Relaxed surfaces of InAsSe3 (R-3)

Miller indices refer to the conventional cell with roughly a = 6.7 Å, c = 19.1 Å. A slab's termination, or an adsorbate's site, needn't be the most stable one. Unless it was free, the lattice is the bulk crystal's, which may come from another functional.

A (2-1-16) slab (10 As, 10 In and 30 Se atoms), relaxed in r2SCAN+rVV10 with the first 18 atoms held:
50
Lattice="10.2637 0 0 -4.3132 10.6867 0 0 0 27.3239" pbc="T T F"
Se -1.092 3.608 11.648
Se -2.614 7.296 11.616
Se 0.372 0.178 11.723
As 5.958 2.405 11.928
As -1.645 5.55 13.017
Se 3.941 7.777 13.222
Se 6.927 0.659 13.329
Se 5.406 4.346 13.298
In 1.471 8.879 13.626
In 2.842 5.289 13.697
Se 1.699 2.823 13.995
Se -1.092 9.822 14.026
Se 0.372 6.391 14.102
As 5.958 8.619 14.306
As 2.668 1.077 15.396
Se 8.255 3.304 15.601
Se 6.927 6.873 15.708
Se 5.406 10.56 15.676
As -3.457 10.579 7.589
Se 6.948 4.949 8.049
Se 0.9 2.194 8.492
Se 0.2 5.902 8.45
Se -1.468 9.561 8.52
Se 5.274 9.002 8.588
In 8.747 3.392 9.027
In -2.136 6.991 9.015
Se 7.421 1.132 9.378
As 2.011 6.885 9.642
As 4.313 10.113 10.516
Se 3.948 1.541 10.79
Se 1.126 8.761 10.908
Se 2.767 5.013 10.968
In 1.479 2.623 11.226
In -1.445 9.785 11.331
In 5.758 4.383 15.993
In 7.148 0.859 16.098
Se 3.188 5.407 16.416
Se 1.546 9.156 16.356
Se 4.679 1.941 16.534
As 0.001 4.056 16.808
As 2.302 7.283 17.682
Se 1.206 2.35 17.946
In 10.143 0.089 18.297
In 6.449 7.177 18.309
Se -0.961 5.167 18.736
Se 7.726 1.287 18.832
Se 5.781 4.607 18.803
Se 4.113 8.267 18.873
Se -2.635 9.219 19.275
As 7.77 3.59 19.735

A (0001) slab (4 As, 4 In and 12 Se atoms), relaxed in r2SCAN+rVV10:
20
Lattice="6.6535 0 0 -3.3268 5.7621 0 0 0 26.1075" pbc="T T F"
As 0 0 7.221
Se -1.147 2 7.959
Se 2.169 3.769 7.959
Se -1.021 5.756 7.959
In 3.327 1.921 9.631
In 0 3.841 9.667
Se 4.354 0.009 11.322
Se 1.158 1.987 11.322
Se 4.469 3.766 11.322
As 0 0 12.133
As 0 3.841 13.974
Se 2.185 0.075 14.785
Se 5.496 1.854 14.785
Se 2.3 3.832 14.785
In 0 0 16.44
In 3.327 1.921 16.476
Se 4.485 0.073 18.149
Se 1.147 1.842 18.149
Se 4.348 3.848 18.149
As 0 3.841 18.887

A (0001) slab (4 As, 4 In and 12 Se atoms), relaxed in r2SCAN+rVV10 with the first 10 atoms held:
20
Lattice="6.6535 0 0 -3.3268 5.7621 0 0 0 28.0529" pbc="T T F"
As 3.327 1.921 11.546
Se -1.024 1.895 12.35
Se 2.197 3.928 12.35
Se -1.174 5.701 12.35
In 0 3.841 13.976
In 0 0 14.077
Se 1.024 1.946 15.703
Se -2.153 3.902 15.703
Se 1.129 5.676 15.703
As 3.327 1.921 16.507
Se 4.209 0.029 8.98
Se 1.247 2.103 8.98
Se 4.524 3.631 8.98
In 0 0 9.794
As 0 3.841 10.078
As 0 0 17.975
In 0 3.841 18.259
Se 2.129 0.211 19.073
Se 5.406 1.739 19.073
Se 2.444 3.813 19.073

A (11-26) slab (10 As, 10 In and 30 Se atoms), relaxed in r2SCAN+rVV10 with the first 22 atoms held:
50
Lattice="10.2637 0 0 -4.3132 10.6867 0 0 0 27.8777" pbc="T T F"
In 1.803 9.013 11.525
In 4.746 1.915 11.596
Se 2.182 0.946 11.928
Se 0.66 4.437 12.035
Se -0.667 7.922 11.959
As -2.684 9.273 12.205
As 4.92 6.128 13.294
Se 5.889 0.278 13.464
Se 2.903 7.479 13.539
Se 4.367 3.768 13.571
In 1.803 2.799 13.903
In 0.433 6.388 13.974
Se -0.667 1.709 14.338
Se -2.131 5.419 14.306
Se 6.611 8.91 14.414
As 7.58 3.059 14.583
As 0.606 10.601 15.673
Se 1.575 4.751 15.843
Se 2.903 1.265 15.918
Se 0.054 8.241 15.95
In -2.51 7.272 16.282
In 0.433 0.175 16.353
Se 3.304 9.378 6.927
As 5.995 0.264 7.509
Se 6.058 6.446 7.587
Se 7.404 2.238 7.906
In 4.374 7.947 8.883
In 5.98 4.608 9.359
Se 3.64 3.36 9.504
Se 1.93 7.038 9.491
Se 0.594 10.569 9.657
As 1.603 4.693 9.833
As 8.716 1.734 9.906
Se 4.272 10.112 10.739
Se 5.672 6.654 11.099
Se 7.257 3.098 11.269
Se 5.243 6.089 16.609
Se 6.827 2.533 16.779
Se 3.914 9.763 17.139
As 0.632 4.495 18.045
As 3.784 7.453 17.971
Se -2.672 9.305 18.221
Se 0.306 2.149 18.386
Se -1.404 5.827 18.374
In 6.52 4.58 18.518
In 8.125 1.24 18.995
Se 5.095 6.949 19.972
Se 6.441 2.742 20.29
As 6.504 8.923 20.369
Se 4.882 10.496 20.951

A (11-26) slab (16 As, 16 In and 48 Se atoms), relaxed in r2SCAN+rVV10 with the first 20 atoms held:
80
Lattice="10.2637 0 0 -4.3132 10.6867 0 0 0 35.0141" pbc="T T F"
As 0.606 10.601 15.673
Se 1.575 4.751 15.843
Se 2.903 1.265 15.918
Se 0.054 8.241 15.95
In -2.51 7.272 16.282
In 0.433 0.175 16.353
Se 5.284 6.182 16.717
Se 3.819 9.892 16.685
Se 6.611 2.696 16.793
As 3.267 7.532 16.962
As 0.606 4.387 18.052
Se -2.738 9.224 18.222
Se 0.054 2.027 18.329
Se -1.41 5.738 18.297
In 7.754 1.058 18.661
In 6.383 4.648 18.732
Se 3.819 3.679 19.064
Se 0.97 10.655 19.096
Se 2.298 7.169 19.171
As 3.267 1.318 19.341
Se 3.271 9.267 6.897
As 6.06 0.251 7.478
Se 6.201 6.493 7.76
Se 7.516 2.152 7.906
In 4.42 7.992 8.894
Se 3.692 3.398 9.474
Se 1.983 6.999 9.485
In 5.982 4.727 9.586
Se 0.609 10.501 9.599
As 1.619 4.658 9.845
As 8.753 1.73 9.929
Se 4.327 10.092 10.745
Se 7.216 3.021 11.3
Se 5.653 6.731 11.277
In 4.682 1.817 11.525
In 1.845 8.984 11.466
Se 2.14 0.949 11.908
Se -0.668 7.898 11.939
Se 0.641 4.41 12.034
As -2.658 9.248 12.186
Se 5.881 0.27 13.425
Se 4.353 3.747 13.496
As 4.862 6.145 13.455
Se 2.866 7.55 13.549
In 1.818 2.795 13.909
In 0.425 6.404 13.964
Se -0.648 1.686 14.316
Se -2.132 5.403 14.306
Se 6.617 8.905 14.38
As 7.602 3.036 14.594
As 6.534 8.883 20.42
Se 7.52 3.015 20.634
Se 6.005 6.517 20.708
Se 4.521 10.234 20.698
In 3.448 5.516 21.05
In 2.055 9.124 21.105
Se 1.007 4.369 21.465
Se -0.48 8.173 21.518
Se 2.305 0.963 21.589
As -0.989 5.775 21.56
As 6.531 2.672 22.829
Se 3.232 7.509 22.981
Se 6.047 0.283 23.106
Se 4.541 4.022 23.075
In 2.028 2.935 23.548
In -0.809 10.103 23.489
Se -1.78 5.188 23.737
Se -3.343 8.898 23.715
Se -0.454 1.827 24.269
As 5.384 10.19 25.085
As 2.254 7.261 25.17
Se 3.264 1.418 25.415
In -2.109 7.192 25.428
Se 1.89 4.92 25.529
Se 0.181 8.521 25.54
In -0.547 3.927 26.12
Se -3.643 9.767 27.108
Se 7.936 5.426 27.254
As 2.127 0.982 27.536
Se 0.602 2.653 28.117
